Relaxed surfaces of Ra2YBiO6 (Fm-3m)

Miller indices refer to the conventional cell with roughly a = 8.7 Å. A slab's termination, or an adsorbate's site, needn't be the most stable one. Unless it was free, the lattice is the bulk crystal's, which may come from another functional.

A (100) slab (3 Bi, 18 O, 6 Ra and 3 Y atoms), relaxed in r2SCAN with the first 10 atoms held:
30
Lattice="6.141 0 0 0 6.141 0 0 0 26.84" pbc="T T F"
Bi 0 0 12.302
O 1.49 1.49 12.302
O 4.651 1.49 12.302
Y 3.071 3.071 12.302
O 1.49 4.651 12.302
O 4.651 4.651 12.302
O 0 0 14.409
Ra 3.071 0 14.474
Ra 0 3.071 14.474
O 3.071 3.071 14.538
Y 0 0 7.986
O 1.591 1.591 8.033
O 4.55 1.591 8.033
O 1.591 4.55 8.033
O 4.55 4.55 8.033
Bi 3.071 3.071 8.068
O 0 0 10.141
Ra 3.071 0 10.087
Ra 0 3.071 10.087
O 3.071 3.071 10.111
Y 0 0 16.703
O 1.581 1.581 16.66
O 4.56 1.581 16.66
Bi 3.071 3.071 16.659
O 1.581 4.56 16.66
O 4.56 4.56 16.66
Ra 3.071 0 18.671
Ra 0 3.071 18.671
O 3.071 3.071 18.754
O 0 0 18.862

A (110) slab (4 Bi, 24 O, 8 Ra and 4 Y atoms), relaxed in r2SCAN with the first 16 atoms held:
40
Lattice="6.141 0 0 0 8.6847 0 0 0 28.2927" pbc="T T F"
Bi 3.071 0 12.611
O 3.071 2.107 12.611
Ra 0 2.171 12.611
Y 3.071 4.342 12.611
Ra 0 6.514 12.611
O 3.071 6.578 12.611
O 1.581 0 14.101
O 4.56 0 14.101
O 1.49 4.342 14.192
O 4.651 4.342 14.192
Y 0 0 15.682
O 0 2.235 15.682
Ra 3.071 2.171 15.682
Bi 0 4.342 15.682
O 0 6.449 15.682
Ra 3.071 6.514 15.682
O 1.65 4.342 8.323
O 4.075 0 8.477
Y 5.847 0 9.507
Ra 3.008 2.135 9.481
Ra 3.008 6.55 9.481
O 6.07 2.242 9.567
Bi 0.125 4.342 9.617
O 6.07 6.443 9.567
O 4.475 4.342 10.735
O 1.677 0 10.993
O 4.73 0 11.321
O 1.312 4.342 11.273
O 1.758 0 17.02
O 4.482 4.342 16.972
O 1.394 4.342 17.3
O 4.736 0 17.557
Bi 2.946 0 18.676
O 3.142 2.1 18.726
O 3.142 6.584 18.726
Ra 0.063 2.207 18.811
Y 3.365 4.342 18.785
Ra 0.063 6.478 18.811
O 5.137 4.342 19.816
O 1.42 0 19.97

A (111) slab (6 Bi, 36 O, 12 Ra and 6 Y atoms), relaxed in r2SCAN with the first 22 atoms held:
60
Lattice="6.141 0 0 0 10.6366 0 0 0 30.9624" pbc="T T F"
Bi 3.071 1.773 12.974
Bi 0 7.091 12.974
Ra 0 0 14.228
O 3.071 0.052 14.191
O 1.581 2.633 14.191
O 4.56 2.633 14.191
Ra 3.071 5.318 14.228
O 0 5.371 14.191
O 1.49 7.951 14.191
O 4.651 7.951 14.191
Y 0 3.546 15.481
Y 3.071 8.864 15.481
Ra 3.071 1.773 16.735
Ra 0 7.091 16.735
O 0 1.72 16.772
O 1.581 4.458 16.772
O 4.56 4.458 16.772
O 3.071 7.039 16.772
O 1.49 9.776 16.772
O 4.651 9.776 16.772
Bi 0 0 17.988
Bi 3.071 5.318 17.988
Bi 0 3.538 8.013
O 0 1.821 9.141
O 1.456 4.377 9.156
O 4.685 4.377 9.156
Ra 0 7.364 9.248
Ra 3.071 1.363 9.279
O 1.564 9.672 9.333
O 4.577 9.672 9.333
O 3.071 7.227 9.368
Y 3.071 5.295 10.363
Y 0 0.013 10.48
Ra 3.071 8.791 11.637
O 1.594 0.95 11.729
O 4.547 0.95 11.729
O 3.071 3.496 11.747
Ra 0 3.593 11.715
O 1.476 6.21 11.744
O 4.665 6.21 11.744
O 0 8.812 11.781
O 1.476 0.881 19.219
O 4.665 0.881 19.219
Ra 0 3.498 19.247
O 3.071 3.595 19.216
O 1.594 6.141 19.233
O 4.547 6.141 19.233
O 0 8.916 19.181
Ra 3.071 8.937 19.325
Y 0 7.078 20.483
Y 3.071 1.796 20.599
O 1.564 8.056 21.629
O 4.577 8.056 21.629
O 3.071 10.501 21.594
Ra 3.071 5.728 21.683
Ra 0 10.364 21.714
O 1.456 2.714 21.806
O 4.685 2.714 21.806
O 0 5.27 21.822
Bi 0 3.553 22.949

A (311) slab (8 Bi, 48 O, 16 Ra and 8 Y atoms), relaxed in r2SCAN with the first 26 atoms held:
80
Lattice="10.6366 0 0 3.5455 11.7592 0 0 0 26.3942" pbc="T T F"
O 4.406 1.879 11.291
O 6.178 7.758 11.291
Y 0 0 11.888
Y 1.773 5.88 11.888
Ra 7.091 1.069 12.542
O 8.004 4.001 12.484
Ra 8.864 6.949 12.542
O 9.776 9.881 12.484
O 1.825 1.101 12.562
O 2.685 3.954 12.562
O 3.598 6.98 12.562
O 4.458 9.833 12.562
Bi 3.546 2.138 13.197
Bi 5.318 8.018 13.197
O 4.406 0.322 13.832
O 5.266 3.175 13.832
O 6.178 6.202 13.832
O 7.039 9.055 13.832
O 9.724 0.275 13.91
Ra 10.637 3.207 13.852
O 11.497 6.155 13.91
Ra 12.409 9.087 13.852
Y 7.091 4.276 14.506
Y 8.864 10.156 14.506
O 2.685 2.397 15.103
O 4.458 8.277 15.103
Bi 3.671 5.302 7.987
Ra 8.859 0.528 8.819
O 9.903 3.407 8.777
O 4.302 3.543 8.767
O 5.166 6.426 8.763
O 11.684 9.32 8.795
O 3.388 0.656 8.901
Ra 10.569 6.442 8.868
O 5.993 9.347 8.899
Y 5.221 1.614 9.346
Y 6.982 7.537 9.343
O 2.442 5.676 9.634
O 4.102 11.587 9.798
Ra 1.695 2.489 9.883
O 7.152 2.617 9.944
O 8.058 5.633 9.933
O 8.93 8.474 9.91
Ra 3.571 8.746 9.892
O 9.856 11.516 9.921
Bi 8.856 3.748 10.523
Bi 10.61 9.625 10.534
Ra 7.024 10.712 11.042
Ra 5.382 4.789 11.239
O 10.552 4.84 11.241
O 11.433 7.766 11.243
O 9.672 1.921 11.266
O 12.319 10.692 11.268
O 9.829 8.235 15.128
O 10.727 11.222 15.126
O 8.067 2.389 15.151
O 8.948 5.315 15.153
Ra 3.482 5.367 15.155
Ra 5.385 11.203 15.352
Bi 8.891 0.531 15.86
Bi 10.644 6.408 15.871
O 12.349 7.539 16.45
Ra 5.293 1.41 16.502
O 10.571 1.682 16.485
O 11.442 4.523 16.462
Ra 7.168 7.666 16.511
O 13.19 10.399 16.473
O 8.307 10.328 16.596
O 6.422 4.48 16.76
Y 3.643 8.542 17.048
Y 1.881 2.618 17.051
O 2.871 0.808 17.495
Ra 8.931 3.713 17.526
O 5.476 9.5 17.493
O 7.816 0.835 17.599
O 3.698 3.73 17.631
O 4.562 6.613 17.627
O 9.598 6.748 17.617
Ra 10.641 9.627 17.575
Bi 5.193 4.854 18.407

A (210) slab (6 Bi, 36 O, 12 Ra and 6 Y atoms), relaxed in r2SCAN with the first 24 atoms held:
60
Lattice="8.6847 0 0 -4.3424 9.7098 0 0 0 27.6291" pbc="T T F"
O 4.342 3.827 11.844
O 0 3.941 11.901
Ra -2.171 8.739 11.873
Ra 2.171 8.739 11.873
O 4.342 1 12.786
O -2.107 5.826 12.844
Bi 0 5.826 12.844
O 2.107 5.826 12.844
Y 4.342 5.826 12.844
O 0 0.942 12.901
Ra 2.171 2.913 13.815
Ra 6.514 2.913 13.815
O 0 7.711 13.786
O 4.342 7.825 13.843
O 0 4.884 14.728
Bi 0 0 14.786
O 2.107 0 14.786
Y 4.342 0 14.786
O 6.578 0 14.786
O 4.342 4.826 14.843
O 0 1.885 15.728
O 4.342 1.999 15.785
Ra -2.171 6.797 15.757
Ra 2.171 6.797 15.757
Ra 6.467 1.199 8.255
O 0.042 5.625 8.407
O 2.162 7.921 8.68
O -0.367 2.957 9.008
Y -0.029 7.633 9.018
O -2.226 7.659 9.011
Bi 4.328 7.835 8.982
O 4.551 2.936 9.067
Ra 2.095 4.625 9.776
O 4.468 0.014 9.914
Ra -2.103 4.791 9.946
O 4.208 9.628 9.929
O 4.193 6.74 10.716
Y 0.042 1.93 10.895
Bi 4.328 1.943 10.879
O 6.467 1.853 10.965
O 2.238 1.96 10.98
O 0.019 6.899 11.034
O 6.447 3.866 16.649
O 4.323 8.637 16.595
Y -0.042 3.896 16.734
O 2.218 3.973 16.664
Bi 4.357 3.883 16.75
O 0.149 8.796 16.913
Ra 2.103 1.035 17.683
O 4.217 5.812 17.715
O 0.135 5.908 17.7
Ra 6.59 1.201 17.853
O 0.367 2.869 18.621
O 4.134 2.89 18.562
Bi 0.015 7.701 18.647
O -2.117 7.877 18.618
Y 4.371 7.903 18.611
O 2.18 7.615 18.949
O -0.042 0.2 19.222
Ra 2.218 4.627 19.374

A (210) slab (6 Bi, 36 O, 12 Ra and 6 Y atoms), relaxed in r2SCAN with the first 24 atoms held:
60
Lattice="8.6847 0 0 -4.3424 9.7098 0 0 0 27.6291" pbc="T T F"
O 4.342 3.827 11.844
O 0 3.941 11.901
Ra -2.171 8.739 11.873
Ra 2.171 8.739 11.873
O 4.342 1 12.786
O -2.107 5.826 12.844
Bi 0 5.826 12.844
O 2.107 5.826 12.844
Y 4.342 5.826 12.844
O 0 0.942 12.901
Ra 2.171 2.913 13.815
Ra 6.514 2.913 13.815
O 0 7.711 13.786
O 4.342 7.825 13.843
O 0 4.884 14.728
Bi 0 0 14.786
O 2.107 0 14.786
Y 4.342 0 14.786
O 6.578 0 14.786
O 4.342 4.826 14.843
O 0 1.885 15.728
O 4.342 1.999 15.785
Ra -2.171 6.797 15.757
Ra 2.171 6.797 15.757
Ra 6.461 1.189 8.251
O 0.052 5.616 8.407
O 2.143 8.004 8.672
O -0.358 2.962 9.005
Y -0.028 7.634 9.025
Bi 4.326 7.832 8.97
O 4.549 2.941 9.072
O -2.222 7.663 9.067
Ra 2.105 4.621 9.788
O 4.464 0.02 9.921
Ra -2.107 4.795 9.948
O 4.218 9.627 9.928
O 4.167 6.738 10.713
Y 0.042 1.925 10.893
Bi 4.329 1.942 10.882
O 6.467 1.859 10.971
O 2.239 1.967 10.984
O 0.03 6.893 11.035
O 6.446 3.859 16.645
O 4.313 8.642 16.594
Y -0.042 3.901 16.736
Bi 4.356 3.884 16.748
O 2.217 3.967 16.658
O 0.175 8.797 16.916
Ra 2.107 1.031 17.681
O 4.221 5.806 17.708
O 0.124 5.909 17.701
Ra 6.579 1.205 17.841
O 0.358 2.864 18.624
O 4.135 2.885 18.557
O -2.12 7.872 18.562
Y 4.37 7.902 18.604
Bi 0.017 7.703 18.659
O 2.199 7.531 18.957
O -0.052 0.21 19.222
Ra 2.224 4.637 19.378
